Relaxed structures: P63/mmc Ti(10-11) on P4/nmm BiOCl(001)

3 cells of Ti(10-11) on 3 of BiOCl(001), with [2-1-1-3] along [110]; the film is strained by +1.7% and −3.8% in the plane and +1.2% along its normal. The learned potential PET-MAD placed the film on the substrate, for up to three pairs of terminations. DFT then relaxed up to 6 Å on each side of the interface, with the rest of the substrate held and the rest of the film rigid, and the same atoms of each slab alone.

The interface (Bi18Cl18O18Ti36), relaxed in r2SCAN+rVV10:
90
Lattice="3.8929 3.8929 0 -7.7858 3.8929 0 0 0 48" pbc="T T F"
Cl -5.84 3.897 7.222
Cl -1.947 3.897 7.222
Cl 1.946 3.897 7.222
Bi -0.005 1.946 8.598
Bi -3.898 5.839 8.598
Bi -0.005 5.839 8.598
O -0.001 0.004 9.852
O -1.948 1.949 9.851
O 1.945 1.949 9.851
O -3.894 3.897 9.852
O -0.001 3.897 9.852
O -1.948 5.842 9.851
Bi -5.841 3.897 11.101
Bi -1.949 3.898 11.101
Bi 1.944 3.898 11.101
Cl -3.893 1.946 12.44
Cl 0 1.947 12.44
Cl -3.893 5.839 12.44
Cl -5.839 3.893 14.615
Cl -1.947 3.893 14.615
Cl 1.947 3.893 14.615
Bi -3.893 1.946 15.946
Bi 0 1.947 15.946
Bi -3.893 5.839 15.946
O 0 0 17.204
O -1.947 1.946 17.204
O 1.947 1.947 17.204
O -3.893 3.893 17.204
O 0 3.893 17.204
O -1.947 5.839 17.204
Bi -5.839 3.893 18.462
Bi -1.947 3.893 18.462
Bi 1.947 3.893 18.462
Cl -3.893 1.946 19.792
Cl 0 1.947 19.792
Cl -3.893 5.839 19.792
Cl -5.839 3.893 21.967
Cl -1.947 3.893 21.967
Cl 1.947 3.893 21.967
Bi 0.006 1.969 23.346
Bi 0.093 5.745 23.284
Bi -4 5.947 23.281
O -1.951 2.019 24.518
O -7.727 3.898 24.514
O -3.91 3.865 24.605
O -0.07 3.915 24.559
O -5.829 5.787 24.558
O -1.986 5.835 24.606
Bi -1.92 3.849 25.585
Bi -5.903 3.942 25.589
Bi -1.125 0.852 27.532
Cl -3.837 5.347 28.077
Cl -0.643 5.953 28.096
Cl 0.704 2.837 28.283
Ti 1.062 5.074 29.724
Ti -3.913 3.676 29.847
Ti -5.202 6.406 29.842
Ti -2.214 5.878 29.981
Ti 0.341 0.768 30.093
Ti -1.029 3.151 30.056
Ti 0.961 2.87 32.03
Ti -5.446 4.236 31.976
Ti -0.305 5.583 31.987
Ti -1.417 1.33 32.195
Ti -2.622 4.015 32.273
Ti -3.899 6.598 32.266
Ti 0.595 0.945 34.194
Ti -0.686 3.516 34.205
Ti -1.986 6.135 34.229
Ti -3.081 2.085 34.547
Ti 2.109 3.382 34.547
Ti -4.379 4.68 34.547
Ti -1.074 1.627 36.452
Ti -2.371 4.222 36.452
Ti -3.669 6.817 36.452
Ti -4.774 2.777 36.787
Ti 0.416 4.075 36.787
Ti -6.072 5.372 36.787
Ti -2.758 2.331 38.679
Ti 2.432 3.629 38.679
Ti -4.056 4.927 38.679
Ti 0.027 2.147 39.091
Ti -6.462 3.444 39.091
Ti -1.271 4.742 39.091
Ti -4.39 3.073 40.789
Ti 0.8 4.371 40.789
Ti -5.688 5.668 40.789
Ti -0.319 0.333 41.149
Ti -1.617 2.929 41.149
Ti -2.915 5.524 41.149

The strained slab of P63/mmc Ti(10-11) alone (Ti36), relaxed in r2SCAN+rVV10:
36
Lattice="3.8929 3.8929 0 -7.7858 3.8929 0 0 0 25.6" pbc="T T F"
Ti -3.817 3.567 7.101
Ti 1.374 4.864 7.101
Ti -5.114 6.163 7.103
Ti 0.26 0.706 7.487
Ti -1.039 3.3 7.49
Ti -2.336 5.896 7.489
Ti 1.038 3.018 9.232
Ti -5.45 4.317 9.231
Ti -0.259 5.615 9.231
Ti -1.352 1.466 9.603
Ti -2.65 4.062 9.603
Ti -3.947 6.658 9.604
Ti 0.634 1.023 11.507
Ti -0.664 3.618 11.507
Ti -1.961 6.213 11.507
Ti -3.071 2.157 11.845
Ti 2.12 3.455 11.845
Ti -4.368 4.752 11.845
Ti -1.063 1.699 13.749
Ti -2.361 4.294 13.749
Ti -3.658 6.89 13.749
Ti -4.764 2.849 14.085
Ti 0.427 4.147 14.085
Ti -6.061 5.445 14.085
Ti -2.748 2.404 15.977
Ti 2.443 3.701 15.977
Ti -4.045 4.999 15.977
Ti 0.037 2.219 16.389
Ti -6.451 3.517 16.389
Ti -1.26 4.814 16.389
Ti -4.38 3.145 18.087
Ti 0.811 4.443 18.087
Ti -5.677 5.741 18.087
Ti -0.309 0.406 18.447
Ti -1.606 3.001 18.447
Ti -2.904 5.596 18.447
